Relaxed structures: Cmcm V2B3(010) on Ibam Ba2ZnAs2(010)

5 cells of V2B3(010) on 1 of Ba2ZnAs2(010), with [10-2] along [001]; the film is strained by +2.4% and −1.9% in the plane and +0.1% along its normal. The learned potential PET-MAD placed the film on the substrate, for up to three pairs of terminations. DFT then relaxed up to 6 Å on each side of the interface, with the rest of the substrate held and the rest of the film rigid, and the same atoms of each slab alone.

The interface (16 As, 60 B, 16 Ba, 40 V and 8 Zn atoms), relaxed in r2SCAN+rVV10:
140
Lattice="6.543 0 0 0 6.8807 0 0 0 56" pbc="T T F"
Ba 3.272 1.462 6.613
Ba 6.541 5.43 6.61
As 0 2.061 7.062
As 3.267 4.833 7.061
Zn 1.639 3.448 8.507
Zn 4.907 3.45 8.508
As 3.272 2.05 9.893
As 0 4.838 9.894
Ba 0 1.338 10.35
Ba 3.27 5.554 10.351
Ba 3.272 2.097 13.296
Ba 0 4.784 13.296
As 0 1.385 13.719
As 3.272 5.495 13.719
Zn 1.636 0 15.165
Zn 4.907 0 15.165
As 3.272 1.385 16.61
As 0 5.495 16.61
Ba 0 2.097 17.033
Ba 3.272 4.784 17.033
Ba 3.272 1.343 20.014
Ba 0 5.537 20.014
As 0 2.055 20.437
As 3.272 4.826 20.437
Zn 1.636 3.44 21.883
Zn 4.907 3.44 21.883
As 3.272 2.055 23.328
As 0 4.826 23.328
Ba 0 1.343 23.752
Ba 3.272 5.537 23.752
Ba 3.254 2.035 26.708
Ba 0.04 4.829 26.657
As 0.029 1.365 27.125
As 3.314 5.508 27.136
Zn 4.952 0.047 28.628
Zn 1.645 6.746 28.771
Ba 0.138 2.222 30.324
Ba 3.481 4.481 30.274
As 3.431 1.068 30.398
As 0.391 5.615 31.243
V 3.713 2.064 32.821
V 2.402 6.316 32.835
V 6.348 0.658 32.934
V 1.107 3.562 32.927
V 5.119 4.875 32.934
B 5.69 2.775 33.449
B 3.107 4.191 33.43
B 4.386 0.021 33.541
B 1.752 1.452 33.51
B 0.494 5.567 33.625
B 3.082 0.759 34.422
B 0.451 2.12 34.424
B 4.386 3.475 34.394
B 1.817 4.868 34.428
B 5.696 6.242 34.47
V 1.13 0.059 35.336
V 5.042 1.435 35.325
V 2.428 2.801 35.311
V 6.354 4.171 35.323
V 3.736 5.558 35.326
B 3.083 0.745 36.166
B 0.465 2.119 36.167
B 4.391 3.489 36.152
B 1.783 4.868 36.168
B 5.702 6.245 36.186
B 4.39 0.057 37.039
B 1.776 1.433 37.037
B 5.698 2.806 37.036
B 3.087 4.176 37.036
B 0.472 5.553 37.039
V 6.357 0.74 37.894
V 3.74 2.116 37.894
V 1.122 3.493 37.894
V 5.048 4.869 37.894
V 2.431 6.245 37.894
B 4.394 0.052 38.759
B 1.777 1.428 38.759
B 5.702 2.804 38.759
B 3.085 4.181 38.759
B 0.468 5.557 38.759
B 3.085 0.74 39.7
B 0.468 2.117 39.7
B 4.394 3.493 39.7
B 1.776 4.869 39.7
B 5.702 6.245 39.7
V 1.122 0.052 40.361
V 5.048 1.429 40.361
V 2.431 2.805 40.361
V 6.356 4.181 40.361
V 3.739 5.557 40.361
V 3.085 0.74 42.007
V 0.468 2.116 42.007
V 4.393 3.492 42.007
V 1.776 4.869 42.007
V 5.702 6.245 42.007
B 1.122 0.051 42.668
B 5.048 1.428 42.668
B 2.431 2.804 42.668
B 6.357 4.18 42.668
B 3.739 5.556 42.668
B 6.357 0.741 43.609
B 3.74 2.117 43.609
B 1.123 3.493 43.609
B 5.049 4.869 43.609
B 2.432 6.245 43.609
V 4.394 0.052 44.473
V 1.777 1.429 44.473
V 5.702 2.805 44.473
V 3.085 4.181 44.473
V 0.468 5.557 44.473
B 6.356 0.741 45.334
B 3.739 2.117 45.334
B 1.122 3.493 45.334
B 5.048 4.869 45.334
B 2.431 6.245 45.334
B 1.122 0.052 46.192
B 5.048 1.428 46.192
B 2.431 2.804 46.192
B 6.356 4.18 46.192
B 3.739 5.556 46.192
V 3.085 0.74 47.016
V 0.468 2.117 47.016
V 4.394 3.493 47.016
V 1.777 4.869 47.016
V 5.702 6.245 47.016
B 1.123 0.051 47.924
B 5.049 1.427 47.924
B 2.432 2.804 47.924
B 6.357 4.18 47.924
B 3.74 5.556 47.924
B 6.357 0.735 48.892
B 3.74 2.111 48.892
B 1.123 3.487 48.892
B 5.049 4.864 48.892
B 2.432 6.24 48.892
V 4.394 0.05 49.4
V 1.777 1.427 49.4
V 5.703 2.803 49.4
V 3.085 4.179 49.4
V 0.468 5.555 49.4

The slab of Ibam Ba2ZnAs2(010) alone (16 As, 16 Ba and 8 Zn atoms), relaxed in r2SCAN+rVV10:
40
Lattice="6.543 0 0 0 6.8807 0 0 0 38.4" pbc="T T F"
Ba 3.272 1.462 7.284
Ba 6.541 5.43 7.282
As 0 2.061 7.733
As 3.267 4.833 7.733
Zn 1.639 3.448 9.179
Zn 4.907 3.45 9.18
As 3.272 2.05 10.564
As 0 4.838 10.566
Ba 0 1.338 11.021
Ba 3.27 5.554 11.023
Ba 3.272 2.097 13.967
Ba 0 4.784 13.967
As 0 1.385 14.391
As 3.272 5.495 14.391
Zn 1.636 0 15.836
Zn 4.907 0 15.836
As 3.272 1.385 17.282
As 0 5.495 17.282
Ba 0 2.097 17.705
Ba 3.272 4.784 17.705
Ba 3.272 1.343 20.686
Ba 0 5.537 20.686
As 0 2.055 21.109
As 3.272 4.826 21.109
Zn 1.636 3.44 22.555
Zn 4.907 3.44 22.555
As 3.272 2.055 24
As 0 4.826 24
Ba 0 1.343 24.423
Ba 3.272 5.537 24.423
Ba 3.277 2.103 27.412
Ba 0.005 4.762 27.41
As 0.006 1.379 27.82
As 3.278 5.484 27.819
Zn 1.643 6.871 29.236
Zn 4.914 6.872 29.235
As 3.278 1.401 30.68
As 0.007 5.459 30.678
Ba 0.007 1.987 31.089
Ba 3.279 4.873 31.088

The strained slab of Cmcm V2B3(010) alone (60 B and 40 V atoms), relaxed in r2SCAN+rVV10:
100
Lattice="6.543 0 0 0 6.8807 0 0 0 30.24" pbc="T T F"
V 6.369 0.742 6.857
V 3.752 2.118 6.857
V 1.134 3.494 6.857
V 5.06 4.87 6.857
V 2.443 6.247 6.857
B 4.406 0.054 7.419
B 1.789 1.43 7.419
B 5.715 2.806 7.419
B 3.098 4.182 7.419
B 0.48 5.559 7.419
B 3.098 0.742 8.354
B 0.48 2.118 8.354
B 4.406 3.494 8.354
B 1.789 4.871 8.354
B 5.715 6.247 8.354
V 1.135 0.054 9.264
V 5.06 1.43 9.264
V 2.443 2.806 9.264
V 6.369 4.183 9.264
V 3.752 5.559 9.264
B 3.097 0.742 10.101
B 0.48 2.118 10.101
B 4.406 3.494 10.101
B 1.789 4.871 10.101
B 5.715 6.247 10.101
B 4.406 0.054 10.969
B 1.789 1.43 10.969
B 5.715 2.806 10.969
B 3.097 4.183 10.969
B 0.48 5.559 10.969
V 6.369 0.742 11.828
V 3.752 2.118 11.828
V 1.135 3.494 11.828
V 5.06 4.871 11.828
V 2.443 6.247 11.828
B 4.406 0.054 12.693
B 1.789 1.43 12.693
B 5.715 2.806 12.693
B 3.097 4.183 12.693
B 0.48 5.559 12.693
B 3.097 0.742 13.633
B 0.48 2.119 13.633
B 4.406 3.495 13.633
B 1.789 4.871 13.633
B 5.714 6.247 13.633
V 1.134 0.054 14.294
V 5.06 1.431 14.294
V 2.443 2.807 14.294
V 6.369 4.183 14.294
V 3.751 5.559 14.294
V 3.097 0.742 15.94
V 0.48 2.118 15.94
V 4.406 3.494 15.94
V 1.788 4.87 15.94
V 5.714 6.247 15.94
B 1.134 0.053 16.602
B 5.06 1.429 16.602
B 2.443 2.806 16.602
B 6.369 4.182 16.602
B 3.752 5.558 16.602
B 6.37 0.742 17.542
B 3.752 2.119 17.542
B 1.135 3.495 17.542
B 5.061 4.871 17.542
B 2.444 6.247 17.542
V 4.406 0.054 18.407
V 1.789 1.431 18.407
V 5.715 2.807 18.407
V 3.098 4.183 18.407
V 0.48 5.559 18.407
B 6.369 0.742 19.267
B 3.751 2.119 19.267
B 1.134 3.495 19.267
B 5.06 4.871 19.267
B 2.443 6.247 19.267
B 1.134 0.054 20.126
B 5.06 1.43 20.126
B 2.443 2.806 20.126
B 6.369 4.182 20.126
B 3.751 5.558 20.126
V 3.098 0.742 20.949
V 0.48 2.119 20.949
V 4.406 3.495 20.949
V 1.789 4.871 20.949
V 5.715 6.247 20.949
B 1.135 0.053 21.858
B 5.061 1.429 21.858
B 2.444 2.805 21.858
B 6.37 4.182 21.858
B 3.753 5.558 21.858
B 6.37 0.737 22.826
B 3.753 2.113 22.826
B 1.135 3.489 22.826
B 5.061 4.865 22.826
B 2.444 6.242 22.826
V 4.406 0.052 23.334
V 1.789 1.429 23.334
V 5.715 2.805 23.334
V 3.098 4.181 23.334
V 0.48 5.557 23.334
